Relaxed structures from a DFT study of interstitial C at the coincidence interface of tetragonal MoSi2(110) with TiN(001)

They can include metastable forms and reference structures, such as a clean host or a free molecule. Learned potentials proposed many of the starting structures, and made any amorphous part.

A periodic cell (CMo36N48Si72Ti48), relaxed in r2SCAN with the first 42 atoms held:
205
Lattice="9.0347 0 0 -2.2909 11.755 0 0 0 22.8702" pbc="T T T"
N 0.234 2.967 19.016
N 0.354 5.9 19.038
N 3.402 5.889 19.049
N 6.381 5.885 19.012
N 0.542 8.801 19.038
N 3.549 8.817 19.012
N 6.528 8.812 19.049
N 0.661 11.735 19.016
Ti 1.741 4.432 19.087
Ti 7.868 4.49 19.138
Ti 1.939 7.335 19.089
Ti -1.043 7.367 19.089
Ti 2.062 10.212 19.138
Ti -0.845 10.27 19.087
N 3.169 2.986 19.243
N 6.285 2.974 19.232
Ti 4.832 4.366 19.161
Ti 5.098 10.336 19.161
N -2.274 11.716 19.243
N 3.646 11.728 19.232
Ti 4.453 1.367 19.298
Ti 7.768 1.58 19.298
Ti 4.965 7.351 19.362
Ti 1.593 1.473 19.489
Mo 2.753 3.388 21.63
Mo -1.858 11.313 21.63
Si 2.808 0.728 21.701
Si 0.378 2.219 21.701
Mo 7.155 3.436 21.716
Si 0.463 4.779 21.66
Si 2.681 6.054 21.713
Si 7.207 6.079 21.724
Si 2.723 8.623 21.724
Si 7.25 8.648 21.713
Si 0.433 9.923 21.66
Mo 2.775 11.266 21.716
Si 7.232 0.849 21.844
Si 4.989 2.098 21.844
Si 4.942 4.861 21.774
Si 4.988 9.841 21.774
Mo 0.448 7.351 21.876
Mo 4.965 7.351 21.97
Si 1.599 0.17 1.063
Si 6.122 0.151 1.121
Mo 3.856 1.466 1.096
Mo 8.399 1.495 1.094
Si 1.622 2.791 1.062
Si 6.133 2.811 1.121
Si -0.674 4.104 1.073
Si 3.833 4.08 1.072
Mo 1.596 5.369 1.127
Si -0.657 6.707 1.12
Si 1.588 8.01 1.115
Mo -0.663 9.348 1.128
Si 1.606 10.612 1.074
Si 6.133 10.636 1.071
Mo 6.12 5.371 1.157
Si 3.837 6.709 1.167
Si 6.129 8.009 1.161
Mo 3.848 9.347 1.159
Si 2.766 0.836 3.374
Si 7.292 0.846 3.373
Si 0.491 2.14 3.368
Si 4.998 2.129 3.372
Mo 2.752 3.436 3.368
Mo 7.275 3.436 3.373
Si 0.499 4.755 3.369
Si 5.011 4.759 3.372
Si 2.727 6.048 3.38
Si 7.251 6.055 3.379
Mo 0.484 7.365 3.387
Mo 5.001 7.366 3.401
Si 2.749 8.678 3.384
Si 7.275 8.684 3.386
Si 0.466 9.975 3.367
Si 4.988 9.974 3.37
Mo -1.786 11.296 3.368
Mo 2.723 11.296 3.375
Si 1.639 0.184 5.631
Si 6.155 0.179 5.623
Mo 3.898 1.498 5.643
Mo 8.425 1.495 5.633
Si 1.651 2.801 5.635
Si 6.166 2.807 5.619
Si -0.634 4.1 5.621
Si 3.878 4.098 5.627
Mo 1.636 5.405 5.643
Mo 6.154 5.404 5.632
Si -0.614 6.731 5.638
Si 3.896 6.727 5.65
Si 1.617 8.021 5.639
Si 6.134 8.023 5.648
Mo -0.633 9.337 5.644
Mo 3.876 9.342 5.635
Si 1.625 10.64 5.628
Si 6.155 10.648 5.628
Si 2.815 0.847 7.931
Si 7.326 0.859 7.875
Si 0.511 2.147 7.923
Si 5.026 2.139 7.89
Mo 2.784 3.433 7.924
Mo 7.305 3.447 7.885
Si 0.551 4.789 7.87
Si 5.031 4.791 7.864
Si 7.298 6.092 7.872
Mo 0.519 7.388 7.898
Mo 5.025 7.391 7.876
Si 2.772 8.682 7.914
Si 0.493 9.986 7.925
Si 5.021 9.971 7.868
Mo -1.737 11.309 7.905
Mo 2.744 11.319 7.88
Si 2.763 6.069 7.954
Si 7.305 8.697 7.953
Si 6.23 0.115 10.014
Si -0.555 4.125 10.026
Mo 6.204 5.455 9.977
Mo 3.907 9.34 10.03
Mo 8.416 1.43 10.13
Si 6.179 2.894 10.089
Si 3.944 4.151 10.125
Mo 1.64 5.356 10.147
Si 1.717 10.594 10.143
Si 6.149 10.633 10.069
Si 1.624 0.25 10.166
Si 1.723 2.733 10.174
Si -0.564 6.787 10.181
Si 3.927 6.757 10.216
Si 1.643 8.01 10.229
Si 6.179 7.976 10.188
Mo -0.603 9.408 10.198
Mo 4.044 1.491 10.284
C 7.206 4.186 11.477
Ti 0.245 2.985 12.373
Ti 0.623 11.693 12.48
Ti 0.035 0.022 12.618
N 4.503 1.41 12.628
N 7.625 1.477 12.637
Ti 3.07 2.939 12.647
Ti 3.572 11.575 12.623
N 1.732 4.477 12.746
Ti 6.313 5.941 12.697
Ti 3.468 8.696 12.747
Ti 6.5 8.844 12.687
N -0.919 10.188 12.686
N 1.545 1.478 12.832
Ti 6.065 2.774 12.816
N 7.69 4.343 12.782
Ti 3.348 5.822 12.776
Ti 0.427 5.986 12.839
N -1.131 7.294 12.84
N 1.937 7.337 12.835
Ti 0.533 8.812 12.828
N 2.053 10.229 12.82
N 5.117 10.3 12.82
N 4.734 4.34 12.861
N 4.935 7.33 12.885
Ti 7.598 1.439 14.833
Ti 1.554 1.461 14.819
N 0.144 2.923 14.832
N 6.529 8.82 14.845
N 0.664 11.739 14.825
N 6.713 11.747 14.837
N 3.698 11.753 14.849
Ti 4.531 1.417 14.903
N 3.149 2.914 14.853
N 6.154 2.886 14.881
Ti 1.723 4.365 14.906
Ti 4.759 4.373 14.9
Ti 7.741 4.372 14.857
N 6.338 5.847 14.852
N 0.326 5.864 14.856
N 3.342 5.852 14.869
Ti -1.123 7.318 14.888
Ti 1.934 7.34 14.925
Ti 4.947 7.33 14.875
N 0.5 8.807 14.864
N 3.524 8.814 14.855
Ti -0.907 10.301 14.887
Ti 2.127 10.308 14.88
Ti 5.102 10.29 14.864
Ti 2.997 0.038 17.009
Ti 5.994 0.007 17.047
Ti 9.012 0.013 17.019
N 1.571 1.462 17.016
Ti 0.159 2.893 17.018
Ti 3.162 2.913 17.025
Ti 6.192 2.903 17.017
N 1.767 4.397 17.012
N 7.787 4.391 17.003
Ti 0.341 5.859 16.95
Ti 3.398 5.887 17.015
Ti 6.351 5.88 17.008
N 1.945 7.339 17.023
N 4.953 7.344 17.027
N -1.077 7.352 17.012
Ti 0.52 8.825 16.965
Ti 3.559 8.811 17.006
Ti 6.5 8.8 17.017
N -0.907 10.288 17
N 2.107 10.289 17.026
N 5.127 10.301 17.045
N 4.584 1.467 17.073
N 7.604 1.457 17.064
N 4.774 4.379 17.061

A periodic cell (CMo36N48Si72Ti48), relaxed in r2SCAN with the first 42 atoms held:
205
Lattice="9.0347 0 0 -2.2909 11.755 0 0 0 22.8702" pbc="T T T"
N 0.234 2.967 19.016
N 0.354 5.9 19.038
N 3.402 5.889 19.049
N 6.381 5.885 19.012
N 0.542 8.801 19.038
N 3.549 8.817 19.012
N 6.528 8.812 19.049
N 0.661 11.735 19.016
Ti 1.741 4.432 19.087
Ti 7.868 4.49 19.138
Ti 1.939 7.335 19.089
Ti -1.043 7.367 19.089
Ti 2.062 10.212 19.138
Ti -0.845 10.27 19.087
N 3.169 2.986 19.243
N 6.285 2.974 19.232
Ti 4.832 4.366 19.161
Ti 5.098 10.336 19.161
N -2.274 11.716 19.243
N 3.646 11.728 19.232
Ti 4.453 1.367 19.298
Ti 7.768 1.58 19.298
Ti 4.965 7.351 19.362
Ti 1.593 1.473 19.489
Mo 2.753 3.388 21.63
Mo -1.858 11.313 21.63
Si 2.808 0.728 21.701
Si 0.378 2.219 21.701
Mo 7.155 3.436 21.716
Si 0.463 4.779 21.66
Si 2.681 6.054 21.713
Si 7.207 6.079 21.724
Si 2.723 8.623 21.724
Si 7.25 8.648 21.713
Si 0.433 9.923 21.66
Mo 2.775 11.266 21.716
Si 7.232 0.849 21.844
Si 4.989 2.098 21.844
Si 4.942 4.861 21.774
Si 4.988 9.841 21.774
Mo 0.448 7.351 21.876
Mo 4.965 7.351 21.97
Si 1.591 0.15 1.058
Si 6.114 0.131 1.116
Mo 3.848 1.445 1.089
Mo 8.392 1.475 1.089
Si 1.613 2.77 1.056
Si 6.125 2.789 1.116
Si -0.683 4.083 1.067
Si 3.823 4.058 1.063
Mo 1.586 5.348 1.118
Mo 6.11 5.349 1.147
Si -0.666 6.686 1.109
Si 1.581 7.99 1.11
Mo -0.672 9.328 1.12
Mo 3.839 9.328 1.149
Si 1.597 10.594 1.067
Si 6.125 10.617 1.066
Si 3.827 6.686 1.156
Si 6.122 7.989 1.155
Si 4.989 4.715 3.35
Si 2.747 0.797 3.364
Si 7.275 0.807 3.365
Si 0.473 2.099 3.362
Si 4.98 2.089 3.363
Mo 2.732 3.394 3.351
Mo 7.257 3.395 3.361
Si 0.481 4.714 3.354
Si 2.707 6.005 3.368
Si 7.231 6.014 3.362
Mo 0.466 7.327 3.369
Mo 4.982 7.326 3.381
Si 2.734 8.64 3.366
Si 7.258 8.647 3.368
Si 0.45 9.939 3.354
Si 4.974 9.938 3.354
Mo -1.803 11.258 3.355
Mo 2.708 11.258 3.363
Si 1.615 0.129 5.627
Si 6.133 0.126 5.614
Mo 3.869 1.44 5.626
Mo 8.4 1.435 5.625
Si 1.622 2.743 5.617
Si 6.138 2.748 5.607
Si -0.657 4.041 5.606
Si 3.847 4.033 5.605
Mo 1.61 5.341 5.622
Mo 6.12 5.343 5.6
Si -0.638 6.669 5.6
Si 3.87 6.665 5.618
Si 1.589 7.961 5.605
Si 6.107 7.966 5.618
Mo -0.66 9.285 5.623
Mo 3.86 9.288 5.607
Si 1.604 10.589 5.608
Si 6.133 10.595 5.614
Si 4.985 4.701 7.839
Si 7.224 5.979 7.798
Mo 0.49 7.287 7.838
Mo 4.997 7.302 7.838
Si 2.778 8.629 7.818
Si 2.769 0.771 7.931
Si 7.301 0.795 7.882
Si 0.478 2.081 7.92
Si 4.984 2.058 7.878
Mo 2.736 3.366 7.899
Mo 7.275 3.367 7.854
Si 0.503 4.697 7.892
Si 2.728 5.997 7.917
Si 7.269 8.611 7.894
Si 0.473 9.912 7.885
Si 5.014 9.911 7.866
Mo -1.783 11.249 7.906
Mo 2.723 11.246 7.861
Si 6.193 0.047 10.016
Si 6.112 2.795 10.012
Mo 6.115 5.324 9.959
Si -0.813 6.593 9.979
Si 1.774 8.012 10.002
Mo 3.899 9.27 9.993
Si 3.858 4.043 10.082
Si -0.694 4.077 10.085
Si 6.112 7.89 10.144
Mo -0.582 9.194 10.056
Si 1.649 10.518 10.122
Si 1.583 0.112 10.206
Mo 3.953 1.402 10.22
Mo 8.33 1.478 10.199
Si 1.664 2.68 10.176
Mo 1.607 5.331 10.176
Si 3.907 6.671 10.189
Si 6.183 10.55 10.168
C 0.466 7.302 11.087
Ti 0.269 3.033 12.491
Ti 6.501 8.925 12.509
Ti 0.615 11.686 12.509
N 4.518 1.439 12.601
N 7.682 1.534 12.607
Ti 3.123 2.936 12.615
Ti 3.568 11.665 12.624
Ti 0.032 0.04 12.69
Ti 6.343 3.077 12.654
N 1.778 4.528 12.723
Ti 0.48 8.758 12.747
N 1.586 1.488 12.85
N 4.771 4.401 12.824
N 7.831 4.475 12.805
Ti 3.374 5.855 12.784
Ti 0.335 5.973 12.762
Ti 6.39 6.017 12.782
Ti 3.507 8.758 12.802
N 2.077 10.266 12.818
N -1.205 7.396 12.948
N 4.955 7.379 12.881
N -0.923 10.257 12.894
N 5.117 10.351 12.878
N 2.057 7.387 12.967
N 2.989 0.021 14.846
N 6.004 0.037 14.841
Ti 1.594 1.488 14.817
Ti 4.599 1.494 14.811
Ti 7.604 1.49 14.812
N 3.18 2.947 14.833
N 6.201 2.939 14.83
N 0.184 2.957 14.832
N 9.022 0.033 14.86
Ti 1.773 4.419 14.894
Ti 4.794 4.388 14.873
Ti 7.778 4.403 14.865
N 0.348 5.9 14.852
N 3.379 5.878 14.878
N 6.366 5.881 14.865
Ti -1.096 7.379 14.927
Ti 1.951 7.368 14.933
Ti 4.963 7.375 14.892
N 0.52 8.831 14.866
N 3.544 8.853 14.875
N 6.53 8.856 14.907
Ti -0.91 10.287 14.89
Ti 2.125 10.328 14.88
Ti 5.129 10.329 14.878
Ti 6.001 0.037 17.047
Ti 9.027 0.032 17.024
Ti 3.013 0.056 17.018
N 1.589 1.481 17.016
N 4.598 1.485 17.048
Ti 0.171 2.911 17.013
Ti 3.182 2.927 17.018
Ti 6.209 2.928 17.018
N 1.78 4.411 17.006
N 4.788 4.395 17.048
N 7.805 4.407 17.025
Ti 0.357 5.875 16.978
Ti 3.413 5.896 17.019
Ti 6.361 5.898 17.005
N 1.948 7.348 17.027
N -1.068 7.365 17.028
N 4.962 7.358 17.043
Ti 0.521 8.838 16.989
Ti 3.564 8.825 17.008
Ti 6.5 8.814 17.049
N -0.899 10.305 17.032
N 2.117 10.31 17.034
N 7.614 1.478 17.052
N 5.131 10.321 17.059

A periodic cell (Mo36N48Si72Ti48), relaxed in r2SCAN with the first 42 atoms held:
204
Lattice="9.0347 0 0 -2.2909 11.755 0 0 0 22.8702" pbc="T T T"
N 0.234 2.967 19.016
N 0.354 5.9 19.038
N 3.402 5.889 19.049
N 6.381 5.885 19.012
N 0.542 8.801 19.038
N 3.549 8.817 19.012
N 6.528 8.812 19.049
N 0.661 11.735 19.016
Ti 1.741 4.432 19.087
Ti 7.868 4.49 19.138
Ti 1.939 7.335 19.089
Ti -1.043 7.367 19.089
Ti 2.062 10.212 19.138
Ti -0.845 10.27 19.087
N 3.169 2.986 19.243
N 6.285 2.974 19.232
Ti 4.832 4.366 19.161
Ti 5.098 10.336 19.161
N -2.274 11.716 19.243
N 3.646 11.728 19.232
Ti 4.453 1.367 19.298
Ti 7.768 1.58 19.298
Ti 4.965 7.351 19.362
Ti 1.593 1.473 19.489
Mo 2.753 3.388 21.63
Mo -1.858 11.313 21.63
Si 2.808 0.728 21.701
Si 0.378 2.219 21.701
Mo 7.155 3.436 21.716
Si 0.463 4.779 21.66
Si 2.681 6.054 21.713
Si 7.207 6.079 21.724
Si 2.723 8.623 21.724
Si 7.25 8.648 21.713
Si 0.433 9.923 21.66
Mo 2.775 11.266 21.716
Si 7.232 0.849 21.844
Si 4.989 2.098 21.844
Si 4.942 4.861 21.774
Si 4.988 9.841 21.774
Mo 0.448 7.351 21.876
Mo 4.965 7.351 21.97
Si 6.105 0.142 1.124
Si 1.581 0.162 1.066
Mo 3.839 1.459 1.097
Mo 8.382 1.487 1.097
Si 1.605 2.785 1.066
Si 6.116 2.804 1.124
Si -0.692 4.097 1.077
Si 3.815 4.074 1.075
Mo 1.577 5.362 1.132
Si -0.674 6.7 1.123
Si 1.57 8.001 1.123
Mo -0.681 9.339 1.132
Si 1.587 10.604 1.077
Si 6.115 10.628 1.075
Mo 6.101 5.363 1.162
Si 3.82 6.702 1.169
Si 6.11 8 1.169
Mo 3.829 9.338 1.162
Si 2.73 0.821 3.374
Si 7.257 0.831 3.376
Si 0.456 2.125 3.375
Si 4.963 2.115 3.376
Mo 2.716 3.423 3.373
Mo 7.241 3.422 3.38
Si 0.464 4.742 3.376
Si 4.977 4.745 3.379
Si 2.691 6.033 3.394
Si 7.215 6.04 3.393
Mo 0.447 7.351 3.4
Mo 4.965 7.351 3.41
Si 2.715 8.661 3.393
Si 7.239 8.668 3.394
Si 0.431 9.959 3.376
Si 4.952 9.956 3.379
Mo -1.821 11.278 3.373
Mo 2.689 11.279 3.38
Si 1.588 0.163 5.634
Si 6.105 0.158 5.626
Mo 3.844 1.476 5.64
Mo 8.376 1.47 5.64
Si 1.598 2.782 5.634
Si 6.115 2.787 5.626
Si -0.682 4.083 5.633
Si 3.826 4.075 5.635
Mo 6.102 5.385 5.649
Mo 3.828 9.315 5.649
Si 1.577 10.617 5.633
Si 6.104 10.626 5.635
Mo 1.581 5.385 5.663
Si -0.667 6.706 5.66
Si 3.846 6.704 5.667
Si 1.562 7.995 5.66
Si 6.083 7.997 5.667
Mo -0.687 9.316 5.663
Si 2.742 0.816 7.925
Si 7.264 0.837 7.886
Si 0.444 2.129 7.925
Si 4.956 2.108 7.886
Mo 2.707 3.405 7.921
Mo 7.244 3.406 7.878
Si 0.47 4.743 7.93
Si 4.966 4.757 7.882
Si 7.223 6.045 7.925
Mo 4.965 7.35 7.912
Mo 0.447 7.35 7.934
Si 2.706 8.655 7.925
Si 4.963 9.943 7.882
Si 0.425 9.957 7.93
Mo -1.812 11.295 7.921
Mo 2.685 11.293 7.878
Si 2.688 6.032 7.976
Si 7.241 8.668 7.976
Si 6.146 0.106 10.02
Si 6.074 2.839 10.02
Mo 6.089 5.371 10.031
Mo 3.841 9.329 10.031
Si -0.746 4.135 10.118
Si 3.85 4.076 10.104
Si 1.64 10.565 10.119
Si 6.078 10.625 10.104
Si 1.544 0.235 10.171
Mo 3.921 1.443 10.216
Mo 8.299 1.502 10.217
Si 1.642 2.71 10.17
Mo 1.566 5.312 10.206
Si -0.662 6.714 10.245
Si 3.815 6.766 10.219
Si 6.114 7.934 10.22
Si 1.557 7.986 10.246
Mo -0.671 9.388 10.207
Ti 0.283 3.013 12.455
Ti 0.613 11.689 12.455
Ti 0.055 0.019 12.624
N 4.522 1.421 12.592
N 7.7 1.526 12.592
Ti 3.132 2.929 12.624
Ti 6.368 3.07 12.632
Ti 3.561 11.632 12.633
N 1.789 4.503 12.704
Ti 3.412 5.845 12.689
Ti 6.424 5.986 12.726
Ti 3.506 8.716 12.725
Ti 6.519 8.858 12.69
N -0.894 10.198 12.702
N 1.593 1.474 12.832
N 4.793 4.374 12.824
N 7.856 4.451 12.81
Ti 0.352 5.903 12.839
N 1.976 7.354 12.85
Ti 0.545 8.799 12.839
N 2.074 10.251 12.81
N 5.137 10.328 12.823
N -1.081 7.348 12.851
N 4.965 7.351 12.892
N 2.994 0.008 14.831
N 6.013 0.024 14.831
N 9.029 0.011 14.826
Ti 1.593 1.473 14.808
Ti 4.603 1.478 14.8
Ti 7.618 1.47 14.8
N 0.193 2.939 14.831
N 3.192 2.936 14.826
N 6.208 2.923 14.831
N 3.381 5.865 14.849
N 6.383 5.868 14.849
N 3.548 8.834 14.849
N 6.55 8.837 14.849
Ti 1.793 4.399 14.89
Ti 4.811 4.391 14.852
Ti 7.786 4.378 14.863
N 0.365 5.881 14.867
Ti -1.079 7.349 14.91
Ti 1.974 7.354 14.91
Ti 4.965 7.351 14.87
N 0.53 8.821 14.866
Ti -0.897 10.303 14.89
Ti 2.144 10.323 14.864
Ti 5.12 10.311 14.852
Ti 3.011 0.046 17.014
Ti 6.01 0.03 17.024
Ti 9.029 0.025 17.005
N 1.593 1.474 17.005
N 4.602 1.478 17.045
N 7.619 1.469 17.044
Ti 0.175 2.901 17.014
Ti 3.192 2.922 17.005
Ti 6.212 2.917 17.025
N 1.789 4.404 17.003
N 4.793 4.389 17.042
N 7.808 4.4 17.022
Ti 0.365 5.873 16.96
Ti 3.416 5.89 17.018
Ti 6.366 5.888 17.008
N 1.96 7.344 17.016
N -1.064 7.358 17.015
N 4.965 7.351 17.023
Ti 0.531 8.829 16.959
Ti 3.564 8.814 17.008
Ti 6.515 8.812 17.018
N -0.893 10.297 17.003
N 2.122 10.303 17.022
N 5.137 10.313 17.042

A slab (CMo36N48Si72Ti48), relaxed in r2SCAN with the first 42 atoms held:
205
Lattice="9.0347 0 0 -2.2909 11.755 0 0 0 33.37" pbc="T T F"
N 0.235 2.967 12.846
N 6.382 5.885 12.843
N 3.549 8.816 12.843
N 0.661 11.734 12.846
Ti 1.741 4.432 12.917
N 0.354 5.9 12.868
N 3.402 5.889 12.88
Ti 1.939 7.334 12.92
Ti -1.043 7.367 12.92
N 0.542 8.801 12.868
N 6.528 8.812 12.88
Ti -0.845 10.269 12.917
Ti 4.832 4.366 12.992
Ti 7.868 4.489 12.969
Ti 2.062 10.212 12.969
Ti 5.098 10.335 12.992
Ti 4.453 1.366 13.128
Ti 7.769 1.58 13.128
N 3.169 2.985 13.073
N 6.285 2.974 13.062
N -2.274 11.716 13.073
N 3.646 11.727 13.062
Ti 4.965 7.35 13.192
Ti 1.593 1.473 13.319
Si 2.808 0.728 15.532
Si 0.379 2.218 15.532
Mo 2.753 3.388 15.46
Mo 7.155 3.435 15.546
Si 0.463 4.778 15.491
Si 2.681 6.053 15.543
Si 7.25 8.648 15.543
Si 0.433 9.923 15.491
Mo -1.858 11.313 15.46
Mo 2.775 11.266 15.546
Si 4.943 4.86 15.604
Si 7.207 6.079 15.554
Si 2.724 8.622 15.554
Si 4.988 9.841 15.604
Si 7.232 0.849 15.675
Si 4.99 2.097 15.675
Mo 0.448 7.35 15.706
Mo 4.965 7.35 15.801
N 1.593 1.473 6.526
N 1.776 4.408 6.538
N 4.787 4.405 6.546
N 7.796 4.406 6.53
N -1.058 7.349 6.527
N 1.954 7.352 6.527
N 4.965 7.351 6.494
N -0.88 10.293 6.538
N 2.135 10.295 6.53
N 5.143 10.296 6.546
N 4.609 1.474 6.563
N 7.612 1.472 6.563
Ti 3.01 0.012 6.715
Ti 6.024 0.009 6.737
Ti 9.03 0.007 6.733
Ti 0.177 2.934 6.715
Ti 3.191 2.939 6.733
Ti 6.198 2.937 6.737
Ti 0.357 5.873 6.689
Ti 3.376 5.879 6.695
Ti 6.377 5.875 6.691
Ti 0.539 8.828 6.689
Ti 3.553 8.826 6.691
Ti 6.555 8.822 6.695
N -0.002 0.009 8.731
N 3.007 0.005 8.704
N 6.019 0.007 8.74
Ti 1.594 1.473 8.709
N 0.179 2.941 8.704
N 3.188 2.937 8.731
N 6.203 2.939 8.74
Ti 1.784 4.413 8.734
Ti 4.787 4.408 8.745
Ti 7.793 4.406 8.713
N 0.357 5.878 8.665
N 3.376 5.88 8.685
N 6.379 5.879 8.68
Ti 1.952 7.344 8.713
Ti -1.057 7.357 8.714
Ti 4.965 7.351 8.668
N 0.539 8.823 8.665
N 3.552 8.822 8.68
N 6.554 8.822 8.685
Ti -0.888 10.288 8.734
Ti 2.138 10.296 8.713
Ti 5.143 10.293 8.745
Ti 4.612 1.475 8.763
Ti 7.61 1.471 8.762
Ti 0.01 0.03 10.844
Ti 3.003 0.033 10.815
Ti 0.184 2.913 10.815
Ti 3.177 2.916 10.844
Ti 0.354 5.874 10.782
Ti 3.424 5.909 10.82
Ti 6.372 5.891 10.813
N 1.954 7.344 10.836
N -1.058 7.357 10.836
N 4.965 7.351 10.835
Ti 0.542 8.827 10.782
Ti 3.558 8.81 10.813
Ti 6.507 8.792 10.821
Ti 5.998 0.01 10.877
N 1.593 1.473 10.878
N 4.605 1.479 10.937
N 7.617 1.467 10.937
Ti 6.224 2.936 10.877
N 1.788 4.415 10.852
N 4.79 4.394 10.89
N 7.801 4.41 10.863
N -0.892 10.287 10.852
N 2.129 10.292 10.863
N 5.14 10.307 10.889
Si 6.107 0.145 17.829
Si 1.582 0.165 17.771
Mo 3.841 1.46 17.797
Mo 8.382 1.488 17.797
Si 1.605 2.783 17.771
Si 6.116 2.802 17.83
Si -0.691 4.097 17.781
Si 3.816 4.074 17.78
Mo 1.576 5.362 17.828
Si -0.676 6.699 17.825
Si 1.571 8.002 17.824
Mo -0.681 9.341 17.827
Si 1.588 10.606 17.78
Si 6.115 10.628 17.78
Mo 6.101 5.363 17.859
Si 3.817 6.7 17.871
Si 6.112 8.002 17.871
Mo 3.829 9.339 17.859
Si 2.732 0.823 20.085
Si 7.258 0.832 20.087
Si 0.458 2.128 20.087
Si 4.969 2.119 20.085
Mo 2.717 3.422 20.07
Mo 7.239 3.425 20.079
Si 0.461 4.74 20.081
Si 4.975 4.742 20.084
Si 2.69 6.033 20.096
Si 7.217 6.04 20.095
Mo 0.447 7.352 20.089
Mo 4.964 7.351 20.101
Si 2.713 8.663 20.094
Si 7.239 8.669 20.093
Si 0.435 9.964 20.077
Si 4.955 9.962 20.083
Mo -1.819 11.281 20.07
Mo 2.694 11.281 20.078
Si 1.591 0.166 22.346
Si 6.115 0.166 22.346
Mo 3.856 1.474 22.339
Mo 8.377 1.478 22.344
Si 6.12 2.789 22.35
Si 3.83 4.077 22.35
Mo 1.574 5.387 22.346
Mo 6.095 5.393 22.343
Mo -0.684 9.315 22.337
Mo 3.833 9.315 22.337
Si 1.581 10.621 22.343
Si 6.098 10.626 22.346
Si 1.601 2.785 22.352
Si -0.684 4.083 22.355
Si -0.672 6.703 22.354
Si 3.838 6.702 22.355
Si 1.567 8.001 22.353
Si 6.084 8.005 22.35
Si 2.76 0.815 24.62
Si 7.271 0.84 24.633
Si 0.463 2.125 24.645
Si 4.984 2.12 24.619
Mo 2.724 3.423 24.598
Mo 7.227 3.446 24.598
Si 0.455 4.745 24.647
Si 4.968 4.749 24.62
Si 2.682 6.029 24.636
Si 7.193 6.054 24.622
Mo 0.442 7.357 24.595
Mo 4.948 7.364 24.575
Si 2.715 8.668 24.633
Si 7.228 8.676 24.621
Si 0.437 9.95 24.621
Si 4.949 9.959 24.633
Mo -1.814 11.268 24.592
Mo 2.715 11.261 24.573
Si 6.181 0.144 26.836
Mo 3.933 1.43 26.761
Mo 8.447 1.536 26.803
Mo 1.506 5.333 26.805
Mo 6.02 5.439 26.762
Si 3.773 6.727 26.838
Si 6.061 8.007 26.844
Mo -0.686 9.313 26.762
Mo 3.832 9.313 26.785
Si 1.603 10.619 26.843
Si 1.621 0.119 26.864
Si 6.096 2.828 26.899
Si 3.857 4.042 26.9
Si -0.702 6.752 26.866
Si 1.536 7.954 26.878
Si 6.127 10.673 26.877
Si 1.84 2.636 26.955
Si 8.113 4.233 26.954
C 0.459 3.434 27.742
